Relaxed structures from a DFT study of SiI2OH adsorbed on Si-terminated tetragonal MoSi2(112)

They can include metastable forms and reference structures, such as a clean host or a free molecule. Learned potentials proposed many of the starting structures, and made any amorphous part.

A slab (HI2Mo24OSi61), relaxed in rev-vdW-DF2 with the first 48 atoms held:
89
Lattice="12.8556 0 0 -3.222 9.6417 0 0 0 25" pbc="T T F"
Si 3.178 3.18 6
Si 9.606 3.18 6
Si -0.039 6.394 6
Si 6.389 6.394 6
Si 3.172 9.608 6
Si 9.6 9.608 6
Si 5.609 2.397 6.673
Si 12.036 2.397 6.673
Si 2.392 5.611 6.673
Si 8.82 5.611 6.673
Si -0.825 8.825 6.673
Si 5.603 8.825 6.673
Mo 1.581 1.583 7.321
Mo 8.009 1.583 7.321
Mo 4.793 4.797 7.321
Mo 11.22 4.797 7.321
Mo 1.576 8.011 7.321
Mo 8.004 8.011 7.321
Si 3.982 0.769 7.968
Si 10.41 0.769 7.968
Si 0.765 3.983 7.968
Si 7.193 3.983 7.968
Si 3.977 7.197 7.968
Si 10.404 7.197 7.968
Si 3.196 3.199 8.641
Si 9.624 3.199 8.641
Si -0.02 6.413 8.641
Si 6.407 6.413 8.641
Si 3.191 9.627 8.641
Si 9.619 9.627 8.641
Mo 5.597 2.385 9.289
Mo 12.024 2.385 9.289
Mo 2.38 5.599 9.289
Mo 8.808 5.599 9.289
Mo -0.836 8.813 9.289
Mo 5.591 8.813 9.289
Si 1.57 1.571 9.937
Si 7.997 1.571 9.937
Si 4.781 4.785 9.937
Si 11.209 4.785 9.937
Si 1.564 7.999 9.937
Si 7.992 7.999 9.937
Si 4 0.787 10.609
Si 10.428 0.787 10.609
Si 0.784 4.001 10.609
Si 7.212 4.001 10.609
Si 3.995 7.215 10.609
Si 10.423 7.215 10.609
Mo 3.189 3.199 11.259
Mo 9.611 3.196 11.255
Mo -0.024 6.401 11.261
Mo 6.397 6.407 11.267
Mo 3.185 9.611 11.261
Mo 9.62 9.61 11.253
Si 5.606 2.411 11.85
Si 12.037 2.396 11.841
Si 8.815 5.621 11.845
Si -0.823 8.83 11.847
Si 2.405 5.614 11.912
Si 5.602 8.829 11.859
Si 1.584 1.565 12.739
Si 8.028 1.556 12.737
Si 11.218 4.779 12.724
Si 1.593 7.988 12.741
Si 8.01 8.01 12.748
Si 4.792 4.8 12.76
Mo 10.461 0.808 13.137
Mo 0.778 4.003 13.139
Mo 4.024 0.808 13.163
Mo 7.234 4.017 13.17
Mo -2.409 7.232 13.177
Mo 4.047 7.267 13.243
Si 3.236 3.142 13.842
Si 0.001 6.365 13.849
Si 9.638 3.132 13.857
Si 6.437 6.371 13.861
Si 3.208 9.574 13.851
Si 9.633 9.586 13.856
Si -0.666 2.335 14.312
Si 5.867 2.265 14.33
Si 9.025 5.512 14.314
Si -0.609 8.739 14.323
Si 5.892 8.762 14.444
Si 2.425 5.35 14.48
Si 3.636 6.808 15.732
O 5.773 8.85 16.108
H 6.323 9.536 16.523
I 5.216 5.508 17.18
I 2.233 8.265 17.199

A slab (HI2Mo24OSi61), relaxed in rev-vdW-DF2 with the first 48 atoms held:
89
Lattice="12.8556 0 0 -3.222 9.6417 0 0 0 25" pbc="T T F"
Si 3.178 3.18 6
Si 9.606 3.18 6
Si -0.039 6.394 6
Si 6.389 6.394 6
Si 3.172 9.608 6
Si 9.6 9.608 6
Si 5.609 2.397 6.673
Si 12.036 2.397 6.673
Si 2.392 5.611 6.673
Si 8.82 5.611 6.673
Si -0.825 8.825 6.673
Si 5.603 8.825 6.673
Mo 1.581 1.583 7.321
Mo 8.009 1.583 7.321
Mo 4.793 4.797 7.321
Mo 11.22 4.797 7.321
Mo 1.576 8.011 7.321
Mo 8.004 8.011 7.321
Si 3.982 0.769 7.968
Si 10.41 0.769 7.968
Si 0.765 3.983 7.968
Si 7.193 3.983 7.968
Si 3.977 7.197 7.968
Si 10.404 7.197 7.968
Si 3.196 3.199 8.641
Si 9.624 3.199 8.641
Si -0.02 6.413 8.641
Si 6.407 6.413 8.641
Si 3.191 9.627 8.641
Si 9.619 9.627 8.641
Mo 5.597 2.385 9.289
Mo 12.024 2.385 9.289
Mo 2.38 5.599 9.289
Mo 8.808 5.599 9.289
Mo -0.836 8.813 9.289
Mo 5.591 8.813 9.289
Si 1.57 1.571 9.937
Si 7.997 1.571 9.937
Si 4.781 4.785 9.937
Si 11.209 4.785 9.937
Si 1.564 7.999 9.937
Si 7.992 7.999 9.937
Si 4 0.787 10.609
Si 10.428 0.787 10.609
Si 0.784 4.001 10.609
Si 7.212 4.001 10.609
Si 3.995 7.215 10.609
Si 10.423 7.215 10.609
Mo 3.19 3.19 11.262
Mo 9.613 3.196 11.261
Mo -0.029 6.403 11.263
Mo 6.402 6.406 11.266
Mo 3.183 9.617 11.264
Mo 9.621 9.614 11.257
Si 5.608 2.403 11.845
Si 12.041 2.403 11.844
Si 2.387 5.617 11.847
Si 8.816 5.618 11.847
Si -0.828 8.832 11.848
Si 5.607 8.829 11.85
Si 1.59 1.568 12.73
Si 8.027 1.564 12.739
Si 4.804 4.781 12.727
Si 11.228 4.78 12.723
Si 1.584 7.997 12.732
Si 8.008 8.011 12.746
Mo 10.451 0.8 13.134
Mo 4.027 0.805 13.171
Mo 0.805 4.019 13.175
Mo 7.235 4.024 13.174
Mo -2.415 7.231 13.168
Mo 4.011 7.229 13.163
Si 3.217 3.141 13.861
Si 9.643 3.123 13.873
Si -0.001 6.358 13.862
Si 6.409 6.375 13.86
Si 3.231 9.561 13.862
Si 9.628 9.572 13.869
Si -0.652 2.301 14.306
Si 5.844 2.284 14.312
Si 2.628 5.506 14.315
Si 9.039 5.499 14.315
Si -0.616 8.726 14.319
Si 5.82 8.721 14.412
Si 5.873 8.896 16.747
I 8.278 1.531 17.393
O 4.975 7.744 17.508
I 8.258 8.701 17.471
H 4.986 7.707 18.478

A slab (HI2Mo24OSi61), relaxed in rev-vdW-DF2 with the first 48 atoms held:
89
Lattice="12.8556 0 0 -3.222 9.6417 0 0 0 25" pbc="T T F"
Si 3.178 3.18 6
Si 9.606 3.18 6
Si -0.039 6.394 6
Si 6.389 6.394 6
Si 3.172 9.608 6
Si 9.6 9.608 6
Si 5.609 2.397 6.673
Si 12.036 2.397 6.673
Si 2.392 5.611 6.673
Si 8.82 5.611 6.673
Si -0.825 8.825 6.673
Si 5.603 8.825 6.673
Mo 1.581 1.583 7.321
Mo 8.009 1.583 7.321
Mo 4.793 4.797 7.321
Mo 11.22 4.797 7.321
Mo 1.576 8.011 7.321
Mo 8.004 8.011 7.321
Si 3.982 0.769 7.968
Si 10.41 0.769 7.968
Si 0.765 3.983 7.968
Si 7.193 3.983 7.968
Si 3.977 7.197 7.968
Si 10.404 7.197 7.968
Si 3.196 3.199 8.641
Si 9.624 3.199 8.641
Si -0.02 6.413 8.641
Si 6.407 6.413 8.641
Si 3.191 9.627 8.641
Si 9.619 9.627 8.641
Mo 5.597 2.385 9.289
Mo 12.024 2.385 9.289
Mo 2.38 5.599 9.289
Mo 8.808 5.599 9.289
Mo -0.836 8.813 9.289
Mo 5.591 8.813 9.289
Si 1.57 1.571 9.937
Si 7.997 1.571 9.937
Si 4.781 4.785 9.937
Si 11.209 4.785 9.937
Si 1.564 7.999 9.937
Si 7.992 7.999 9.937
Si 4 0.787 10.609
Si 10.428 0.787 10.609
Si 0.784 4.001 10.609
Si 7.212 4.001 10.609
Si 3.995 7.215 10.609
Si 10.423 7.215 10.609
Mo 3.187 3.188 11.265
Mo 9.603 3.196 11.302
Mo -0.027 6.395 11.258
Mo 6.406 6.382 11.269
Mo 3.186 9.625 11.261
Mo 9.609 9.617 11.268
Si 5.586 2.413 11.834
Si 8.81 5.639 11.85
Si -0.819 8.833 11.844
Si 12.034 2.391 11.862
Si 2.393 5.61 11.857
Si 5.616 8.814 11.866
Si 1.593 1.564 12.723
Si 8.02 1.558 12.705
Si -1.577 4.792 12.654
Si 4.778 4.777 12.738
Si 1.57 7.976 12.716
Si 8.041 8.009 12.739
Mo 4.017 0.796 13.163
Mo 10.451 0.804 13.181
Mo 0.805 4.02 13.175
Mo -2.38 7.24 13.154
Mo 4.02 7.226 13.165
Mo 7.214 4.041 13.283
Si 6.438 6.46 13.796
Si 3.203 9.509 13.824
Si 3.222 3.143 13.874
Si 9.626 3.084 13.894
Si 0.015 6.368 13.863
Si 9.649 9.553 13.878
Si 5.902 2.113 14.335
Si -0.533 2.251 14.341
Si 9.329 5.397 14.337
Si -0.612 8.738 14.32
Si 2.58 5.521 14.36
Si 5.771 8.777 14.39
Si 6.735 4.43 15.665
H 4.751 5.504 15.924
O 5.514 5.2 16.468
I 6.293 2.039 17.001
I 8.741 5.365 17.097

A slab (HI2Mo24OSi61), relaxed in rev-vdW-DF2 with the first 48 atoms held:
89
Lattice="12.8556 0 0 -3.222 9.6417 0 0 0 25" pbc="T T F"
Si 3.178 3.18 6
Si 9.606 3.18 6
Si -0.039 6.394 6
Si 6.389 6.394 6
Si 3.172 9.608 6
Si 9.6 9.608 6
Si 5.609 2.397 6.673
Si 12.036 2.397 6.673
Si 2.392 5.611 6.673
Si 8.82 5.611 6.673
Si -0.825 8.825 6.673
Si 5.603 8.825 6.673
Mo 1.581 1.583 7.321
Mo 8.009 1.583 7.321
Mo 4.793 4.797 7.321
Mo 11.22 4.797 7.321
Mo 1.576 8.011 7.321
Mo 8.004 8.011 7.321
Si 3.982 0.769 7.968
Si 10.41 0.769 7.968
Si 0.765 3.983 7.968
Si 7.193 3.983 7.968
Si 3.977 7.197 7.968
Si 10.404 7.197 7.968
Si 3.196 3.199 8.641
Si 9.624 3.199 8.641
Si -0.02 6.413 8.641
Si 6.407 6.413 8.641
Si 3.191 9.627 8.641
Si 9.619 9.627 8.641
Mo 5.597 2.385 9.289
Mo 12.024 2.385 9.289
Mo 2.38 5.599 9.289
Mo 8.808 5.599 9.289
Mo -0.836 8.813 9.289
Mo 5.591 8.813 9.289
Si 1.57 1.571 9.937
Si 7.997 1.571 9.937
Si 4.781 4.785 9.937
Si 11.209 4.785 9.937
Si 1.564 7.999 9.937
Si 7.992 7.999 9.937
Si 4 0.787 10.609
Si 10.428 0.787 10.609
Si 0.784 4.001 10.609
Si 7.212 4.001 10.609
Si 3.995 7.215 10.609
Si 10.423 7.215 10.609
Mo 3.189 3.191 11.267
Mo 9.625 3.187 11.258
Mo -0.027 6.403 11.265
Mo 6.397 6.408 11.26
Mo 3.185 9.617 11.261
Mo 9.61 9.617 11.264
Si 12.033 2.402 11.848
Si 2.392 5.616 11.848
Si 8.823 5.618 11.843
Si -0.83 8.833 11.845
Si 5.6 8.831 11.846
Si 5.614 2.398 11.854
Si 1.59 1.57 12.733
Si 8.01 1.582 12.741
Si 4.811 4.78 12.73
Si 11.229 4.782 12.727
Si 1.59 7.996 12.723
Si 8.011 7.994 12.729
Mo 7.233 4.013 13.141
Mo 4.02 0.802 13.156
Mo 10.444 0.803 13.165
Mo 0.807 4.019 13.17
Mo -2.41 7.233 13.176
Mo 4.019 7.236 13.173
Si 3.234 3.131 13.87
Si 9.63 3.138 13.874
Si 6.43 6.344 13.865
Si 0.002 6.351 13.866
Si 3.188 9.583 13.858
Si 9.637 9.577 13.863
Si -0.626 2.308 14.319
Si 2.618 5.502 14.315
Si 9.002 5.505 14.302
Si -0.573 8.713 14.306
Si 5.81 8.722 14.315
Si 5.835 2.281 14.427
Si 5.997 2.049 16.761
I 8.402 2.332 17.399
O 5.075 3.165 17.547
I 2.147 9.38 17.496
H 5.097 3.194 18.517

A slab (HI2Mo24OSi61), relaxed in rev-vdW-DF2 with the first 48 atoms held:
89
Lattice="12.8556 0 0 -3.222 9.6417 0 0 0 25" pbc="T T F"
Si 3.178 3.18 6
Si 9.606 3.18 6
Si -0.039 6.394 6
Si 6.389 6.394 6
Si 3.172 9.608 6
Si 9.6 9.608 6
Si 5.609 2.397 6.673
Si 12.036 2.397 6.673
Si 2.392 5.611 6.673
Si 8.82 5.611 6.673
Si -0.825 8.825 6.673
Si 5.603 8.825 6.673
Mo 1.581 1.583 7.321
Mo 8.009 1.583 7.321
Mo 4.793 4.797 7.321
Mo 11.22 4.797 7.321
Mo 1.576 8.011 7.321
Mo 8.004 8.011 7.321
Si 3.982 0.769 7.968
Si 10.41 0.769 7.968
Si 0.765 3.983 7.968
Si 7.193 3.983 7.968
Si 3.977 7.197 7.968
Si 10.404 7.197 7.968
Si 3.196 3.199 8.641
Si 9.624 3.199 8.641
Si -0.02 6.413 8.641
Si 6.407 6.413 8.641
Si 3.191 9.627 8.641
Si 9.619 9.627 8.641
Mo 5.597 2.385 9.289
Mo 12.024 2.385 9.289
Mo 2.38 5.599 9.289
Mo 8.808 5.599 9.289
Mo -0.836 8.813 9.289
Mo 5.591 8.813 9.289
Si 1.57 1.571 9.937
Si 7.997 1.571 9.937
Si 4.781 4.785 9.937
Si 11.209 4.785 9.937
Si 1.564 7.999 9.937
Si 7.992 7.999 9.937
Si 4 0.787 10.609
Si 10.428 0.787 10.609
Si 0.784 4.001 10.609
Si 7.212 4.001 10.609
Si 3.995 7.215 10.609
Si 10.423 7.215 10.609
Mo 3.198 3.182 11.253
Mo 9.619 3.183 11.261
Mo -0.034 6.41 11.255
Mo 6.4 6.413 11.26
Mo 3.187 9.615 11.261
Mo 9.608 9.621 11.267
Si 5.61 2.402 11.847
Si 2.393 5.61 11.841
Si 8.817 5.625 11.85
Si -0.83 8.835 11.845
Si 12.034 2.401 11.859
Si 5.616 8.828 11.912
Si 1.589 1.583 12.746
Si 8.026 1.56 12.741
Si 4.796 4.779 12.739
Si 11.239 4.769 12.737
Si 1.574 7.993 12.723
Si 8.003 8.013 12.761
Mo 0.816 4.022 13.137
Mo 3.989 7.217 13.139
Mo 4.024 0.805 13.177
Mo 10.48 0.838 13.242
Mo 7.235 4.021 13.163
Mo -2.41 7.231 13.17
Si 6.447 6.355 13.842
Si 3.212 9.581 13.849
Si 9.642 3.144 13.851
Si 3.21 3.158 13.857
Si -0.006 6.344 13.857
Si 9.65 9.583 13.862
Si 5.822 2.312 14.323
Si 2.545 5.549 14.312
Si 9.081 5.476 14.33
Si -0.615 8.723 14.314
Si -0.523 2.327 14.443
Si 5.636 8.565 14.48
Si 10.071 0.379 15.732
O -0.644 2.416 16.107
H -0.109 3.113 16.524
I 8.671 1.839 17.198
I 8.421 8.716 17.183
